Relaxed crystal structures

Cs2ScInBr6 (P-6m2), relaxed in r2SCAN+rVV10:
{"group": "P-6m2", "cell": {"a": 7.812, "c": 14.456}, "sites": [["Cs", "1e", "2/3", "1/3", 0], ["Cs", "1d", "1/3", "2/3", 0.5], ["Cs", "2g", 0, 0, 0.2813], ["Sc", "2h", "1/3", "2/3", 0.1228], ["In", "2i", "2/3", "1/3", 0.3746], ["Br", "3j", 0.1782, 0.8218, 0], ["Br", "3k", 0.8429, 0.1571, 0.5], ["Br", "6n", 0.4947, 0.5053, 0.2152]]}

Na2ScInBr6 (P-3), relaxed in r2SCAN+rVV10:
{"group": "P-3", "cell": {"a": 7.377, "c": 12.886}, "sites": [["Na", "2c", 0, 0, 0.2671], ["Na", "2d", "1/3", "2/3", 0.5267], ["Sc", "2d", "1/3", "2/3", 0.2407], ["In", "2d", "1/3", "2/3", 0.9177], ["Br", "6g", 0.2445, 0.347, 0.1202], ["Br", "6g", 0.0316, 0.3801, 0.3651]]}

Na2ScInBr6 (C2/m), relaxed in r2SCAN+rVV10:
{"group": "C2/m", "cell": {"a": 15.497, "b": 4.009, "c": 11.778, "beta": 116.89}, "sites": [["Sc", "2a", 0, 0, 0], ["In", "2c", 0, 0, 0.5], ["Na", "4i", 0.6745, 0, 0.3407], ["Br", "4i", 0.0179, 0, 0.2306], ["Br", "4i", 0.6315, 0, 0.0612], ["Br", "4i", 0.6802, 0, 0.5904]]}

Na2ScInBr6 (Cmc21), relaxed in r2SCAN+rVV10:
{"group": "Cmc2_1", "cell": {"a": 3.997, "b": 14.241, "c": 20.977}, "sites": [["Sc", "4a", 0, 0.0772, 0.1136], ["In", "4a", 0, 0.8149, 0.2573], ["Na", "4a", 0, 0.927, 0.8677], ["Na", "4a", 0, 0.666, 0.9467], ["Br", "4a", 0, 0.0296, -0.007], ["Br", "4a", 0, 0.1286, 0.2303], ["Br", "4a", 0, 0.7038, 0.0883], ["Br", "4a", 0, 0.4542, 0.1339], ["Br", "4a", 0, 0.2862, 0.8907], ["Br", "4a", 0, 0.5614, 0.8304]]}

Na2ScInBr6 (C2/m), relaxed in r2SCAN+rVV10:
{"group": "C2/m", "cell": {"a": 14.085, "b": 3.985, "c": 20.868, "beta": 87.12}, "sites": [["Sc", "4i", 0.9303, 0, 0.1199], ["In", "4i", 0.1819, 0, 0.258], ["Na", "4i", 0.9209, 0, 0.3738], ["Na", "4i", 0.6431, 0, 0.46], ["Br", "2a", 0, 0, 0], ["Br", "2c", 0, 0, 0.5], ["Br", "4i", 0.8719, 0, 0.2379], ["Br", "4i", 0.3106, 0, 0.0919], ["Br", "4i", 0.5553, 0, 0.1418], ["Br", "4i", 0.2789, 0, 0.4086], ["Br", "4i", 0.5609, 0, 0.3362]]}

Li2ScInBr6 (C2/m), relaxed in r2SCAN+rVV10:
{"group": "C2/m", "cell": {"a": 13.289, "b": 3.906, "c": 20.45, "beta": 87.58}, "sites": [["Sc", "4i", 0.929, 0, 0.1229], ["In", "4i", 0.1781, 0, 0.2668], ["Li", "4i", 0.9195, 0, 0.3853], ["Li", "4i", 0.6402, 0, 0.4608], ["Br", "2a", 0, 0, 0], ["Br", "2c", 0, 0, 0.5], ["Br", "4i", 0.8749, 0, 0.2447], ["Br", "4i", 0.3007, 0, 0.0946], ["Br", "4i", 0.5628, 0, 0.144], ["Br", "4i", 0.2797, 0, 0.4163], ["Br", "4i", 0.5498, 0, 0.3496]]}

Li2ScInBr6 (Cmc21), relaxed in r2SCAN+rVV10:
{"group": "Cmc2_1", "cell": {"a": 3.89, "b": 13.451, "c": 20.548}, "sites": [["Sc", "4a", 0, 0.087, 0.1136], ["In", "4a", 0, 0.8308, 0.2615], ["Li", "4a", 0, 0.9101, 0.8733], ["Li", "4a", 0, 0.649, 0.9432], ["Br", "4a", 0, 0.0268, -0.0071], ["Br", "4a", 0, 0.1399, 0.2341], ["Br", "4a", 0, 0.7187, 0.0835], ["Br", "4a", 0, 0.4553, 0.1371], ["Br", "4a", 0, 0.2758, 0.8998], ["Br", "4a", 0, 0.5379, 0.8414]]}

Li2ScInBr6 (P-3), relaxed in r2SCAN+rVV10:
{"group": "P-3", "cell": {"a": 6.798, "c": 13.927}, "sites": [["Li", "2c", 0, 0, 0.287], ["Li", "2d", "1/3", "2/3", 0.5256], ["Sc", "2d", "1/3", "2/3", 0.2749], ["In", "2d", "1/3", "2/3", 0.9611], ["Br", "6g", 0.3026, 0.3336, 0.1671], ["Br", "6g", 0.023, 0.3493, 0.3887]]}

Li2ScInBr6 (P21), relaxed in r2SCAN+rVV10:
{"group": "P2_1", "cell": {"a": 7.039, "b": 7.463, "c": 10.475, "beta": 90.59}, "sites": [["Sc", "2a", 0.7488, 0, 0.7464], ["Li", "2a", 0.7636, -0.0083, 0.257], ["In", "2a", 0.2864, 0.926, -0.002], ["Li", "2a", 0.2948, 0.8389, 0.5065], ["Br", "2a", 0.84, 0.0096, 0.9912], ["Br", "2a", 0.6275, 0.9908, 0.5016], ["Br", "2a", 0.443, 0.1975, 0.7928], ["Br", "2a", 0.0635, 0.8201, 0.6954], ["Br", "2a", 0.9195, 0.3106, 0.6927], ["Br", "2a", 0.5586, 0.7067, 0.7881]]}
